Relaxed structures from a DFT study of P on O's site in ZnO (P63mc)

They can include metastable forms and reference structures, such as a clean host or a free molecule. Learned potentials proposed many of the starting structures, and made any amorphous part.

A periodic cell (O149PZn150, charge -1), relaxed in r2SCAN:
300
Lattice="16.1778 0 0 -8.0889 14.0103 0 0 0 15.6339" pbc="T T T"
Zn 6.549 1.889 0.01
Zn 9.706 1.875 0.006
Zn 12.863 1.889 0.01
Zn -1.675 4.728 0.01
Zn 4.91 4.728 0.01
Zn 8.104 4.679 0.006
Zn 11.308 4.679 0.006
Zn -3.242 7.469 0.006
Zn 6.476 7.469 0.006
Zn 9.706 7.454 0.006
Zn -4.833 10.196 0.01
Zn 8.067 10.196 0.01
Zn -0.189 1.977 0.075
Zn 3.423 1.977 0.075
Zn -6.472 12.859 0.075
O 6.502 1.876 1.989
O 9.706 1.875 1.984
O 12.91 1.876 1.989
O -1.64 4.694 1.989
O 1.617 4.68 1.97
O 4.875 4.694 1.989
O 8.096 4.675 1.984
O 11.316 4.675 1.984
O -3.242 7.469 1.984
O -0.003 7.478 1.973
O 3.238 7.478 1.973
O 6.476 7.469 1.984
O 9.706 7.464 1.984
O -4.845 10.243 1.989
O 8.079 10.243 1.989
O -1.615 10.269 1.973
O 1.617 10.274 1.979
O 4.849 10.269 1.973
O -3.228 13.072 1.97
O 0.006 13.076 1.973
O 3.229 13.076 1.973
O 6.462 13.072 1.97
O -0.078 1.913 2.075
O 3.312 1.913 2.075
O -6.472 12.987 2.075
Zn 1.617 0.934 2.447
Zn 4.893 0.918 2.621
Zn 8.102 0.925 2.614
Zn 11.31 0.925 2.614
Zn 14.519 0.918 2.621
Zn 6.477 3.74 2.61
Zn 9.706 3.737 2.616
Zn 12.936 3.74 2.61
Zn -0.007 3.779 2.621
Zn 3.242 3.779 2.621
Zn 1.617 6.546 2.588
Zn 8.089 6.538 2.616
Zn 11.323 6.538 2.616
Zn -1.618 6.555 2.614
Zn 4.852 6.555 2.614
Zn -3.221 9.333 2.614
Zn 0.001 9.342 2.603
Zn 3.233 9.342 2.603
Zn 6.456 9.333 2.614
Zn 9.706 9.333 2.61
Zn -4.82 12.115 2.621
Zn -1.612 12.139 2.588
Zn 1.617 12.14 2.603
Zn 4.846 12.139 2.588
Zn 8.054 12.115 2.621
O 1.617 0.934 4.499
O 4.877 0.926 4.599
O 8.097 0.929 4.59
O 11.315 0.929 4.59
O 14.535 0.926 4.599
O 6.479 3.741 4.587
O 9.706 3.736 4.594
O 12.933 3.741 4.587
O -0.006 3.761 4.599
O 3.24 3.761 4.599
O -1.619 6.549 4.59
O 4.853 6.549 4.59
O 8.088 6.539 4.594
O 11.324 6.539 4.594
O 1.617 6.555 4.569
O -3.227 9.335 4.59
O 0.002 9.342 4.583
O 3.233 9.342 4.583
O 6.462 9.335 4.59
O 9.706 9.33 4.587
O -4.835 12.125 4.599
O -1.604 12.134 4.569
O 1.617 12.14 4.583
O 4.838 12.134 4.569
O 8.069 12.125 4.599
Zn 0.009 1.862 5.137
Zn 3.225 1.862 5.137
Zn -6.472 13.088 5.137
Zn 6.483 1.874 5.21
Zn 9.706 1.869 5.223
Zn 12.929 1.874 5.21
Zn -1.63 4.678 5.21
Zn 1.617 4.689 5.199
Zn 4.864 4.678 5.21
Zn 8.092 4.672 5.222
Zn 11.321 4.672 5.222
Zn -3.236 7.472 5.223
Zn 0.002 7.476 5.214
Zn 3.232 7.476 5.214
Zn 6.471 7.472 5.223
Zn 9.706 7.469 5.222
Zn -4.853 10.26 5.21
Zn -1.614 10.275 5.214
Zn 1.617 10.274 5.212
Zn 4.848 10.275 5.214
Zn 8.087 10.26 5.21
Zn -3.22 13.067 5.199
Zn 0.001 13.072 5.214
Zn 3.233 13.072 5.214
Zn 6.454 13.067 5.199
O -0.007 1.872 7.133
O 3.241 1.872 7.133
O -6.472 13.07 7.133
O 6.486 1.876 7.183
O 9.706 1.868 7.198
O 12.926 1.876 7.183
O -1.633 4.68 7.183
O 1.617 4.688 7.17
O 4.867 4.68 7.183
O 8.092 4.672 7.197
O 11.32 4.672 7.197
O -3.236 7.472 7.198
O 0.001 7.475 7.191
O 3.234 7.475 7.191
O 6.471 7.472 7.198
O 9.706 7.468 7.197
O -4.853 10.257 7.183
O -1.616 10.274 7.191
O 1.617 10.274 7.191
O 4.85 10.274 7.191
O 8.087 10.257 7.183
O -3.221 13.067 7.17
O 0.001 13.074 7.191
O 3.233 13.074 7.191
O 6.455 13.067 7.17
Zn 1.617 0.934 7.736
Zn 4.857 0.932 7.762
Zn 8.088 0.931 7.823
Zn 11.324 0.931 7.823
Zn 14.555 0.932 7.762
Zn -0.001 3.741 7.762
Zn 3.235 3.741 7.762
Zn 6.472 3.737 7.822
Zn 9.706 3.735 7.826
Zn 12.94 3.737 7.822
Zn -1.616 6.54 7.823
Zn 1.617 6.541 7.827
Zn 4.85 6.54 7.823
Zn 8.088 6.539 7.826
Zn 11.325 6.539 7.826
Zn -3.233 9.342 7.823
Zn 0 9.341 7.823
Zn 3.234 9.341 7.823
Zn 6.468 9.342 7.823
Zn 9.706 9.338 7.822
Zn -4.85 12.14 7.762
Zn -1.617 12.141 7.827
Zn 1.617 12.142 7.823
Zn 4.851 12.141 7.827
Zn 8.085 12.14 7.762
O 1.617 0.934 9.715
O 4.876 0.92 9.734
O 14.536 0.92 9.734
O 0 3.764 9.734
O 3.234 3.764 9.734
O -4.83 12.129 9.734
O 8.064 12.129 9.734
O 8.09 0.932 9.797
O 11.322 0.932 9.797
O 6.469 3.736 9.795
O 9.706 3.738 9.801
O 12.943 3.736 9.795
O -1.617 6.541 9.797
O 1.617 6.539 9.8
O 4.852 6.541 9.797
O 8.09 6.538 9.801
O 11.323 6.538 9.801
O -3.233 9.34 9.797
O 0 9.341 9.798
O 3.235 9.341 9.798
O 6.468 9.34 9.797
O 9.706 9.342 9.795
O -1.617 12.142 9.8
O 1.617 12.142 9.798
O 4.852 12.142 9.8
Zn -0.021 1.88 10.298
Zn 3.255 1.88 10.298
Zn -6.472 13.053 10.298
Zn 6.462 1.862 10.42
Zn 9.706 1.867 10.424
Zn 12.95 1.862 10.42
Zn -1.609 4.666 10.42
Zn 1.617 4.658 10.418
Zn 4.843 4.666 10.42
Zn 8.084 4.668 10.428
Zn 11.328 4.668 10.428
Zn -3.235 7.473 10.424
Zn 0.001 7.471 10.429
Zn 3.233 7.471 10.429
Zn 6.47 7.473 10.424
Zn 9.706 7.477 10.428
Zn -4.853 10.285 10.42
Zn -1.619 10.276 10.429
Zn 1.617 10.274 10.428
Zn 4.853 10.276 10.429
Zn 8.087 10.285 10.42
Zn -3.246 13.082 10.418
Zn -0.003 13.076 10.429
Zn 3.237 13.076 10.429
Zn 6.481 13.082 10.418
O -0.056 1.9 12.243
O 3.29 1.9 12.243
O -6.472 13.013 12.243
O 6.472 1.868 12.391
O 9.706 1.868 12.398
O 12.94 1.868 12.391
O -1.619 4.672 12.391
O 1.617 4.651 12.394
O 4.853 4.671 12.391
O 8.088 4.67 12.403
O 11.324 4.67 12.403
O -3.236 7.472 12.398
O 0.005 7.471 12.404
O 3.229 7.471 12.404
O 6.47 7.472 12.398
O 9.706 7.472 12.403
O -4.853 10.274 12.391
O -1.617 10.28 12.404
O 1.617 10.274 12.402
O 4.851 10.28 12.404
O 8.087 10.274 12.391
O -3.253 13.086 12.394
O -0.005 13.072 12.404
O 3.239 13.072 12.404
O 6.487 13.086 12.394
Zn 1.617 0.934 12.772
Zn 8.082 0.935 13.022
Zn 11.33 0.935 13.022
Zn 4.819 0.955 13.033
Zn 14.593 0.954 13.033
Zn -0.001 3.697 13.033
Zn 3.236 3.697 13.033
Zn 6.463 3.732 13.023
Zn 9.706 3.734 13.026
Zn 12.949 3.732 13.023
Zn -1.616 6.533 13.022
Zn 1.617 6.514 13.031
Zn 4.85 6.533 13.022
Zn 8.086 6.54 13.026
Zn 11.326 6.54 13.026
Zn -3.24 9.345 13.022
Zn -0.002 9.34 13.03
Zn 3.236 9.34 13.03
Zn 6.474 9.345 13.022
Zn 9.706 9.349 13.023
Zn 1.617 12.144 13.03
Zn -4.889 12.162 13.033
Zn -1.64 12.155 13.031
Zn 4.874 12.155 13.031
Zn 8.123 12.162 13.033
P 1.617 0.934 14.989
O 4.981 0.949 15
O 8.125 0.924 14.996
O 11.287 0.924 14.996
O 14.431 0.949 15
O 9.706 3.738 15.005
O -0.077 3.84 15
O 3.312 3.84 15
O 6.498 3.752 15.005
O 12.914 3.752 15.005
O 1.617 6.532 15.008
O 8.09 6.538 15.005
O 11.323 6.538 15.005
O -1.628 6.575 14.996
O 4.863 6.575 14.996
O -3.209 9.313 14.996
O 0.003 9.342 15.007
O 3.231 9.343 15.007
O 6.444 9.314 14.996
O 9.706 9.309 15.005
O -4.803 12.024 15
O 8.037 12.024 15
O -1.624 12.146 15.008
O 1.617 12.138 15.007
O 4.858 12.146 15.008
Zn 1.617 4.629 15.61
Zn 0.005 7.47 15.623
Zn 3.229 7.47 15.623
Zn -1.618 10.281 15.623
Zn 1.617 10.274 15.632
Zn 4.852 10.281 15.623
Zn -3.272 13.097 15.61
Zn -0.006 13.073 15.623
Zn 3.24 13.073 15.623
Zn 6.506 13.097 15.61
